Relaxed structures from a DFT study of hexafluoroacetylacetone (enol) adsorbed on Ir(111), with a quarter layer of O in fcc hollows (2×2)

They can include metastable forms and reference structures, such as a clean host or a free molecule. Learned potentials proposed many of the starting structures, and made any amorphous part.

A slab (C5F6H2Ir64O6), relaxed in r2SCAN+rVV10 with the first 32 atoms held:
83
Lattice="10.8437 0 0 -5.4218 9.3909 0 0 0 29" pbc="T T F"
Ir 0 1.565 5
Ir 2.711 1.565 5
Ir 5.422 1.565 5
Ir 8.133 1.565 5
Ir -1.355 3.913 5
Ir 1.355 3.913 5
Ir 4.066 3.913 5
Ir 6.777 3.913 5
Ir -2.711 6.261 5
Ir 0 6.261 5
Ir 2.711 6.261 5
Ir 5.422 6.261 5
Ir -4.066 8.608 5
Ir -1.355 8.608 5
Ir 1.355 8.608 5
Ir 4.066 8.608 5
Ir 1.355 0.783 7.213
Ir 4.066 0.783 7.213
Ir 6.777 0.783 7.213
Ir 9.488 0.783 7.213
Ir 0 3.13 7.213
Ir 2.711 3.13 7.213
Ir 5.422 3.13 7.213
Ir 8.133 3.13 7.213
Ir -1.355 5.478 7.213
Ir 1.355 5.478 7.213
Ir 4.066 5.478 7.213
Ir 6.777 5.478 7.213
Ir -2.711 7.826 7.213
Ir 0 7.826 7.213
Ir 2.711 7.826 7.213
Ir 5.422 7.826 7.213
Ir 1.356 2.345 9.418
Ir 4.069 2.349 9.378
Ir 6.784 2.345 9.399
Ir -1.352 2.36 9.407
Ir -2.699 4.69 9.39
Ir -0.002 4.695 9.432
Ir 2.716 4.7 9.41
Ir 5.423 4.692 9.374
Ir -4.063 7.043 9.371
Ir -1.355 7.042 9.412
Ir 1.361 7.042 9.421
Ir 4.07 7.043 9.421
Ir -5.418 9.388 9.368
Ir -2.706 9.386 9.372
Ir 0.008 9.383 9.377
Ir 2.712 9.384 9.382
Ir 4.07 3.915 11.546
Ir 0.039 1.549 11.615
Ir 2.681 1.563 11.623
Ir 5.471 1.589 11.633
Ir 8.08 1.591 11.636
Ir 6.769 3.847 11.626
Ir -1.332 3.925 11.624
Ir 1.377 3.869 11.568
Ir -2.708 6.316 11.587
Ir -0.012 6.279 11.629
Ir 2.714 6.27 11.603
Ir 5.396 6.285 11.621
Ir -4.068 8.609 11.559
Ir -1.364 8.579 11.613
Ir 1.357 8.605 11.558
Ir 4.083 8.574 11.62
O 4.086 0.783 12.877
O 9.472 0.788 12.873
O 6.779 5.451 12.857
O 2.541 6.137 13.643
O 1.432 4.064 13.724
O -1.451 4.251 13.739
C 0.115 6.098 13.767
H 2.262 3.643 14.008
C 1.493 5.494 14.143
C -1.052 5.328 14.213
H 0.099 7.092 14.22
F -2.572 7.019 14.789
C -1.947 5.947 15.317
C 1.707 5.391 15.679
F -2.855 5.093 15.756
F 2.88 4.786 15.929
F 1.717 6.592 16.247
F 0.748 4.649 16.255
F -1.227 6.39 16.353

A slab (C5F6H2Ir64O6), relaxed in r2SCAN+rVV10 with the first 32 atoms held:
83
Lattice="10.8437 0 0 -5.4218 9.3909 0 0 0 29" pbc="T T F"
Ir 0 1.565 5
Ir 2.711 1.565 5
Ir 5.422 1.565 5
Ir 8.133 1.565 5
Ir -1.355 3.913 5
Ir 1.355 3.913 5
Ir 4.066 3.913 5
Ir 6.777 3.913 5
Ir -2.711 6.261 5
Ir 0 6.261 5
Ir 2.711 6.261 5
Ir 5.422 6.261 5
Ir -4.066 8.608 5
Ir -1.355 8.608 5
Ir 1.355 8.608 5
Ir 4.066 8.608 5
Ir 1.355 0.783 7.213
Ir 4.066 0.783 7.213
Ir 6.777 0.783 7.213
Ir 9.488 0.783 7.213
Ir 0 3.13 7.213
Ir 2.711 3.13 7.213
Ir 5.422 3.13 7.213
Ir 8.133 3.13 7.213
Ir -1.355 5.478 7.213
Ir 1.355 5.478 7.213
Ir 4.066 5.478 7.213
Ir 6.777 5.478 7.213
Ir -2.711 7.826 7.213
Ir 0 7.826 7.213
Ir 2.711 7.826 7.213
Ir 5.422 7.826 7.213
Ir 0.004 0 9.391
Ir 2.707 0.01 9.429
Ir -1.337 2.338 9.4
Ir 4.062 2.343 9.394
Ir 6.785 2.35 9.375
Ir -2.696 4.692 9.374
Ir 0.001 4.685 9.374
Ir 2.721 4.684 9.37
Ir 5.423 4.693 9.37
Ir -1.353 7.042 9.392
Ir 1.357 7.045 9.375
Ir 4.071 7.038 9.386
Ir -4.062 7.069 9.416
Ir 0.003 9.385 9.368
Ir 2.71 9.386 9.369
Ir 1.356 2.336 9.453
Ir 1.35 8.611 11.542
Ir 5.534 1.633 11.597
Ir 8.048 1.63 11.6
Ir -1.348 3.921 11.564
Ir 1.346 3.931 11.595
Ir 4.088 3.936 11.55
Ir 6.787 3.865 11.618
Ir -2.656 6.285 11.63
Ir -0.051 6.285 11.637
Ir 2.754 6.279 11.632
Ir 5.356 6.302 11.629
Ir -1.343 8.488 11.618
Ir 4.03 8.493 11.604
Ir -4.079 8.628 11.62
Ir 0.075 1.624 11.823
Ir 2.678 1.685 11.776
O 4.221 0.73 12.755
O 9.345 0.718 12.764
O 6.769 5.481 12.838
O 1.353 5.513 12.88
O -4.41 9.135 13.744
C 0.796 1.178 13.757
C 2.103 1.899 13.832
H 1.974 2.957 14.065
H -3.607 8.978 14.337
F 4.352 3.336 14.576
C 3.104 1.288 14.739
F -0.793 2.671 14.736
C -0.128 1.526 14.953
O 3.059 0.145 15.163
F 9.848 0.573 15.265
F 5.406 1.571 15.272
C 4.234 2.195 15.283
F 0.636 1.728 16.056
F 3.934 2.529 16.543

The free adsorbate (C5F6H2O2), relaxed in r2SCAN+rVV10:
15
C5F6H2O2
O -1.624 -1.278 -1.087
C -1.417 -0.275 -0.447
C -0.141 0.184 0.082
C 1.02 -0.471 -0.095
O 1.136 -1.621 -0.754
C 2.308 0.045 0.515
F 3.325 -0.125 -0.361
F 2.623 -0.662 1.614
F 2.252 1.329 0.846
C -2.597 0.677 -0.114
F -2.342 1.921 -0.569
F -3.736 0.261 -0.647
F -2.758 0.767 1.222
H -0.116 1.106 0.643
H 2.067 -1.86 -0.849

A slab (C5F6H2Ir64O6), relaxed in rev-vdW-DF2 with the first 32 atoms held:
83
Lattice="10.9141 0 0 -5.4571 9.4519 0 0 0 29.1885" pbc="T T F"
Ir 0 1.575 5.033
Ir 2.729 1.575 5.033
Ir 5.457 1.575 5.033
Ir 8.186 1.575 5.033
Ir -1.364 3.938 5.033
Ir 1.364 3.938 5.033
Ir 4.092 3.938 5.033
Ir 6.821 3.938 5.033
Ir -2.729 6.302 5.033
Ir 0 6.302 5.033
Ir 2.729 6.302 5.033
Ir 5.457 6.302 5.033
Ir -4.092 8.664 5.033
Ir -1.364 8.664 5.033
Ir 1.364 8.664 5.033
Ir 4.092 8.664 5.033
Ir 1.364 0.788 7.26
Ir 4.092 0.788 7.26
Ir 6.821 0.788 7.26
Ir 9.55 0.788 7.26
Ir 0 3.15 7.26
Ir 2.729 3.15 7.26
Ir 5.457 3.15 7.26
Ir 8.186 3.15 7.26
Ir -1.364 5.514 7.26
Ir 1.364 5.514 7.26
Ir 4.092 5.514 7.26
Ir 6.821 5.514 7.26
Ir -2.729 7.877 7.26
Ir 0 7.877 7.26
Ir 2.729 7.877 7.26
Ir 5.457 7.877 7.26
Ir 4.095 2.363 9.439
Ir 5.458 4.723 9.435
Ir -4.09 7.089 9.433
Ir -2.724 9.448 9.435
Ir 0.006 9.445 9.438
Ir 2.729 9.446 9.443
Ir -5.456 9.45 9.431
Ir -1.362 2.376 9.467
Ir 1.365 2.361 9.482
Ir 6.827 2.36 9.465
Ir -2.717 4.72 9.452
Ir -0.003 4.727 9.494
Ir 2.731 4.732 9.471
Ir -1.364 7.089 9.476
Ir 1.368 7.086 9.482
Ir 4.095 7.088 9.486
Ir 1.386 3.894 11.642
Ir 4.097 3.94 11.619
Ir -4.096 8.665 11.633
Ir 1.364 8.662 11.632
Ir 0.037 1.56 11.687
Ir 2.702 1.572 11.695
Ir 5.503 1.599 11.705
Ir 8.136 1.599 11.709
Ir 6.812 3.876 11.697
Ir -1.34 3.952 11.701
Ir -0.012 6.32 11.709
Ir 2.73 6.311 11.678
Ir 5.434 6.324 11.692
Ir -2.728 6.356 11.659
Ir -1.373 8.638 11.685
Ir 4.108 8.633 11.692
O 6.822 5.485 12.944
O 4.114 0.789 12.966
O 9.534 0.794 12.961
O 2.559 6.18 13.726
O 1.448 4.089 13.816
O -1.456 4.284 13.824
C 0.123 6.134 13.862
H 2.296 3.672 14.089
C 1.509 5.531 14.235
C -1.052 5.366 14.308
H 0.109 7.14 14.308
F -2.589 7.062 14.909
C -1.951 5.978 15.425
C 1.745 5.433 15.779
F -2.861 5.107 15.862
F 2.938 4.835 16.017
F 1.752 6.646 16.348
F 0.795 4.676 16.376
F -1.224 6.415 16.474

A slab (C5F6H2Ir64O6), relaxed in vdW-DF2 with the first 32 atoms held:
83
Lattice="11.2731 0 0 -5.6365 9.7628 0 0 0 30.1484" pbc="T T F"
Ir 0 1.627 5.198
Ir 2.818 1.627 5.198
Ir 5.637 1.627 5.198
Ir 8.455 1.627 5.198
Ir -1.409 4.068 5.198
Ir 1.409 4.068 5.198
Ir 4.227 4.068 5.198
Ir 7.045 4.068 5.198
Ir -2.818 6.509 5.198
Ir 0 6.509 5.198
Ir 2.818 6.509 5.198
Ir 5.637 6.509 5.198
Ir -4.227 8.949 5.198
Ir -1.409 8.949 5.198
Ir 1.409 8.949 5.198
Ir 4.227 8.949 5.198
Ir 1.409 0.814 7.499
Ir 4.227 0.814 7.499
Ir 7.045 0.814 7.499
Ir 9.864 0.814 7.499
Ir 0 3.254 7.499
Ir 2.818 3.254 7.499
Ir 5.637 3.254 7.499
Ir 8.455 3.254 7.499
Ir -1.409 5.695 7.499
Ir 1.409 5.695 7.499
Ir 4.227 5.695 7.499
Ir 7.045 5.695 7.499
Ir -2.818 8.136 7.499
Ir 0 8.136 7.499
Ir 2.818 8.136 7.499
Ir 5.637 8.136 7.499
Ir 4.23 2.439 9.739
Ir 5.639 4.88 9.737
Ir -4.226 7.32 9.736
Ir -5.635 9.759 9.732
Ir -2.815 9.759 9.734
Ir 0.007 9.755 9.737
Ir 2.819 9.758 9.746
Ir 1.406 2.44 9.79
Ir 7.05 2.439 9.772
Ir -1.408 2.452 9.774
Ir -2.806 4.876 9.754
Ir -0.006 4.886 9.795
Ir 2.823 4.888 9.769
Ir -1.411 7.323 9.774
Ir 1.407 7.32 9.783
Ir 4.222 7.321 9.799
Ir 1.435 4.009 12.017
Ir 4.231 4.068 11.986
Ir -4.23 8.946 12.005
Ir 1.406 8.943 12.002
Ir 0.085 1.63 12.092
Ir 2.745 1.641 12.097
Ir 5.715 1.668 12.117
Ir 8.355 1.672 12.119
Ir 7.035 3.949 12.108
Ir -1.378 4.08 12.067
Ir -0.02 6.529 12.115
Ir 2.809 6.52 12.065
Ir -2.771 6.598 12.055
Ir 5.548 6.562 12.104
Ir -1.416 8.873 12.09
Ir 4.241 8.86 12.104
O 7.044 5.667 13.243
O 4.242 0.812 13.297
O 9.842 0.821 13.279
O 2.598 6.37 14.177
O 1.487 4.238 14.278
O -1.449 4.46 14.333
C 0.142 6.315 14.333
H 2.321 3.823 14.581
C 1.549 5.726 14.702
C -1.038 5.542 14.799
H 0.126 7.318 14.76
F -2.656 7.223 15.346
C -1.941 6.184 15.914
C 1.793 5.632 16.257
F -2.816 5.296 16.432
F 2.99 5.008 16.508
F 1.826 6.865 16.826
F 0.82 4.894 16.883
F -1.206 6.722 16.931
